Relaxed crystal structures

CuNi(CN)4 (Cmmm), relaxed in r2SCAN:
{"group": "Cmmm", "cell": {"a": 6.941, "b": 7.085, "c": 6.956}, "sites": [["Cu", "2a", 0, 0, 0], ["Ni", "2c", 0.5, 0, 0.5], ["N", "8o", 0.1962, 0, 0.1959], ["C", "8o", 0.3137, 0, 0.3139]]}

Cu2Co(CN)3 (Cmc21), relaxed in r2SCAN:
{"group": "Cmc2_1", "cell": {"a": 10.717, "b": 5.376, "c": 8.06}, "sites": [["Co", "4a", 0, 0.1442, 0], ["Cu", "8b", 0.3806, 0.0997, 0.0168], ["N", "4a", 0, 0.1814, 0.2285], ["C", "4a", 0, 0.1923, 0.376], ["N", "8b", 0.3287, 0.1853, 0.2298], ["C", "8b", 0.3647, 0.1897, 0.3679]]}

CuCN (Cmc21), no spin, relaxed in r2SCAN:
{"group": "Cmc2_1", "cell": {"a": 10.028, "b": 5.524, "c": 8.192}, "sites": [["Cu", "4a", 0, 0.1963, 0], ["Cu", "8b", 0.3657, 0.1328, 0.0051], ["N", "4a", 0, 0.1514, 0.2264], ["C", "4a", 0, 0.1828, 0.3684], ["N", "8b", 0.3265, 0.1785, 0.2248], ["C", "8b", 0.3514, 0.1551, 0.3639]]}

CuCo2(CN)3 (Cmc21), relaxed in r2SCAN:
{"group": "Cmc2_1", "cell": {"a": 9.28, "b": 5.467, "c": 8.085}, "sites": [["Cu", "4a", 0, 0.1404, 0], ["Co", "8b", 0.3378, 0.1356, 0.0073], ["N", "4a", 0, 0.1735, 0.228], ["C", "4a", 0, 0.1928, 0.3737], ["N", "8b", 0.3331, 0.1743, 0.2327], ["C", "8b", 0.3217, 0.1892, 0.3791]]}

CuFe2(CN)3 (Cmc21), relaxed in r2SCAN:
{"group": "Cmc2_1", "cell": {"a": 9.371, "b": 5.376, "c": 8.158}, "sites": [["Cu", "4a", 0, 0.194, 0], ["Fe", "8b", 0.3272, 0.1743, -0.0053], ["N", "4a", 0, 0.1613, 0.2274], ["C", "4a", 0, 0.155, 0.3727], ["N", "8b", 0.331, 0.1617, 0.2177], ["C", "8b", 0.3337, 0.1537, 0.3656]]}

CuNi2(CN)3 (Cmc21), relaxed in PBEsol:
{"group": "Cmc2_1", "cell": {"a": 9.082, "b": 5.25, "c": 8.075}, "sites": [["Cu", "4a", 0, 0.1824, 0], ["Ni", "8b", 0.3286, 0.1583, -0.009], ["N", "4a", 0, 0.1604, 0.2288], ["C", "4a", 0, 0.1781, 0.3757], ["N", "8b", 0.3335, 0.1684, 0.2138], ["C", "8b", 0.3303, 0.1649, 0.3619]]}

CuCo(CN)2 (Cc), relaxed in r2SCAN:
{"group": "Cc", "cell": {"a": 7.465, "b": 8.178, "c": 5.999, "beta": 108.32}, "sites": [["Co", "4a", 0, 0.1028, 0], ["Cu", "4a", 0.1038, 0.8132, 0.1459], ["N", "4a", 0.2615, 0.1532, 0.149], ["C", "4a", 0.3902, 0.2337, 0.2558], ["N", "4a", 0.3248, 0.6843, 0.1909], ["C", "4a", 0.4304, 0.5949, 0.3327]]}

CuAu(CN)2 (P6/mmm), relaxed in PBEsol:
{"group": "P6/mmm", "cell": {"a": 3.35, "c": 9.799}, "sites": [["Au", "1a", 0, 0, 0], ["Cu", "1b", 0, 0, 0.5], ["C", "2e", 0, 0, 0.2], ["N", "2e", 0, 0, 0.3188]]}

Cu2Ni(CN)3 (Cmc21), relaxed in r2SCAN:
{"group": "Cmc2_1", "cell": {"a": 9.44, "b": 5.451, "c": 8.099}, "sites": [["Ni", "4a", 0, 0.1563, 0], ["Cu", "8b", 0.3419, 0.1722, 0.0123], ["N", "4a", 0, 0.1652, 0.2259], ["C", "4a", 0, 0.171, 0.3718], ["N", "8b", 0.331, 0.1645, 0.2425], ["C", "8b", 0.3344, 0.1709, 0.388]]}
